Relaxed point defects in ReOs2W (Cmcm)

Each is one defect in a periodic cell, named by the atoms that it adds and removes. Nearby atoms may have rearranged, and its site needn't be the most stable one. Unless it was free, the lattice is the bulk crystal's, which may come from another functional.

Cu in place of one W atom (CuOs24Re12W11), relaxed in r2SCAN:
48
Lattice="0 9.5525 0 -8.3218 -4.7762 0 -2.7739 4.7762 8.8393" pbc="T T T"
Re -8.316 -3.188 1.107
Os -6.924 -0.807 1.13
Os -4.153 -0.827 1.109
Cu -8.316 1.57 1.107
Re -5.548 1.564 1.078
W -2.746 1.574 1.118
Os -6.953 3.941 1.127
Os -4.159 3.949 1.104
Os -1.388 3.969 1.085
Re -2.763 6.34 1.137
W -5.565 6.35 1.097
Os -1.358 8.717 1.086
W -8.32 -1.592 3.328
Os -4.174 0.83 3.3
Os -6.963 0.858 3.296
Re -8.322 3.156 3.299
W -5.522 3.212 3.341
Re -2.763 3.21 3.301
Os -6.941 5.606 3.312
Os -4.148 5.605 3.305
Os -1.341 5.621 3.296
Re -5.547 7.978 3.312
W -2.787 7.992 3.327
Os -1.368 10.363 3.312
W -2.772 11.125 5.399
Os -9.72 -0.807 5.518
Re -5.542 1.577 5.526
Os -9.688 3.97 5.534
Os -6.946 3.955 5.489
W -5.543 6.354 5.526
Re -2.77 6.363 5.479
Os -6.92 8.745 5.482
Os -4.14 3.956 5.564
Re -8.315 6.362 5.574
Os -4.165 8.744 5.571
W -8.313 1.572 5.656
Os -9.718 0.81 7.741
W -5.563 3.212 7.712
Os -6.937 5.605 7.748
Os -4.145 5.606 7.74
W -8.299 7.992 7.723
Re -5.539 7.978 7.74
W -2.765 7.96 7.726
Re -8.323 3.209 7.751
Os -9.743 5.62 7.756
Os -6.912 10.383 7.753
Os -4.122 10.41 7.757
Re -2.764 12.708 7.754

Cu in place of one Re atom (CuOs24Re11W12), relaxed in r2SCAN:
48
Lattice="0 9.5525 0 -8.3218 -4.7762 0 -2.7739 4.7762 8.8393" pbc="T T T"
Cu -8.317 -3.215 1.107
Os -6.943 -0.818 1.123
Os -4.178 -0.825 1.107
W -2.785 1.549 1.138
W -8.317 1.581 1.107
Re -5.576 1.587 1.099
Os -6.937 3.976 1.123
Os -4.134 3.951 1.107
Os -1.369 3.958 1.091
W -5.527 6.325 1.076
Re -2.736 6.363 1.115
Os -1.374 8.752 1.091
W -8.321 -1.594 3.319
Os -6.928 0.834 3.32
Os -4.175 0.826 3.308
Re -8.318 3.19 3.32
W -5.54 3.206 3.32
Re -2.776 3.207 3.307
Os -6.964 5.615 3.312
Os -4.147 5.607 3.309
Os -1.383 5.598 3.323
Re -5.534 7.976 3.32
W -2.771 7.987 3.313
Os -1.342 10.377 3.309
Re -2.773 6.348 5.44
Os -9.704 -0.811 5.536
Re -5.543 1.583 5.526
Os -9.704 3.966 5.517
Os -6.939 3.963 5.493
W -5.542 6.354 5.527
Os -6.923 8.73 5.501
W -2.765 11.138 5.473
W -8.321 1.586 5.581
Os -4.147 3.963 5.56
Re -8.312 6.348 5.613
Os -4.162 8.73 5.551
Os -9.743 0.825 7.744
Re -8.31 3.207 7.745
W -5.546 3.206 7.732
Os -9.702 5.598 7.73
Os -6.939 5.607 7.743
Os -4.122 5.615 7.741
W -8.315 7.987 7.74
Re -5.551 7.976 7.733
W -2.764 7.958 7.733
Os -6.91 10.379 7.745
Os -4.157 10.386 7.733
Re -2.767 12.743 7.734

Cu in place of one Os atom (CuOs23Re12W12), relaxed in r2SCAN:
48
Lattice="0 9.5525 0 -8.3218 -4.7762 0 -2.7739 4.7762 8.8393" pbc="T T T"
Re -8.351 -3.182 1.096
Cu -6.918 -0.798 1.106
Os -4.205 -0.848 1.094
W -8.312 1.592 1.093
Re -5.562 1.578 1.113
W -2.785 1.561 1.112
Os -4.133 3.94 1.105
Os -1.362 3.925 1.118
Os -6.939 3.966 1.108
W -5.51 6.345 1.121
Re -2.757 6.35 1.108
Os -1.389 8.733 1.106
Os -6.917 0.805 3.308
Os -4.161 0.831 3.317
Re -8.314 3.202 3.31
W -5.542 3.209 3.313
Re -2.772 3.194 3.322
Os -6.943 5.613 3.301
Os -4.144 5.599 3.312
Os -1.39 5.606 3.306
Re -5.532 7.996 3.323
W -2.767 7.983 3.319
Os -1.37 10.388 3.314
W -8.322 -1.557 3.351
Os -9.711 -0.821 5.513
W -8.308 1.58 5.524
Re -5.545 1.577 5.507
Os -9.69 3.952 5.476
Os -6.941 3.953 5.545
Os -4.146 3.957 5.527
Re -8.326 6.362 5.535
W -5.55 6.354 5.5
Re -2.761 6.357 5.541
Os -4.166 8.713 5.522
Os -6.916 8.727 5.575
W -2.77 11.124 5.551
Re -8.304 3.214 7.719
W -5.537 3.203 7.728
Os -9.686 5.58 7.749
Os -6.935 5.61 7.737
Os -4.15 5.608 7.734
W -8.32 7.986 7.743
Re -5.544 7.975 7.736
W -2.773 8 7.706
Os -6.921 10.383 7.742
Os -4.169 10.377 7.745
Re -2.769 12.757 7.745
Os -9.71 0.841 7.756
